Relaxed surfaces of USiAl2 (P4/mmm)

Miller indices refer to the conventional cell with roughly a = 4.1 Å, c = 4.3 Å. A slab's termination, or an adsorbate's site, needn't be the most stable one. Unless it was free, the lattice is the bulk crystal's, which may come from another functional.

A (001) slab (8 Al, 4 Si and 4 U atoms), relaxed in RPBE with the first 8 atoms held:
16
Lattice="5.8306 0 0 0 5.8306 0 0 0 21.9934" pbc="T T F"
U 0 0 6.481
U 2.915 2.915 6.481
Si 2.915 0 6.695
Si 0 2.915 6.695
Al 1.458 1.458 8.651
Al 4.373 1.458 8.651
Al 1.458 4.373 8.651
Al 4.373 4.373 8.651
U 0 0 10.815
Si 2.915 0 10.768
Si 0 2.915 10.768
U 2.915 2.915 10.815
Al 1.458 1.458 12.989
Al 4.373 1.458 12.989
Al 1.458 4.373 12.989
Al 4.373 4.373 12.989

A (001) slab with H added as an adsorbate (8 Al, 1 H, 4 Si and 4 U atoms, net moment 0.2 μB), relaxed in RPBE with the first 8 atoms held:
17
Lattice="5.8306 0 0 0 5.8306 0 0 0 21.9934" pbc="T T F"
U 0 0 6.481
U 2.915 2.915 6.481
Si 2.915 0 6.695
Si 0 2.915 6.695
Al 1.458 1.458 8.651
Al 4.373 1.458 8.651
Al 1.458 4.373 8.651
Al 4.373 4.373 8.651
Si 0 2.905 10.7
U 2.915 2.922 10.784
Si 2.915 5.826 10.833
U 0 0.006 10.854
Al 1.375 1.634 12.946
Al 4.456 1.634 12.946
Al 1.49 4.446 13.043
Al 4.341 4.446 13.043
H 2.915 4.905 14.091
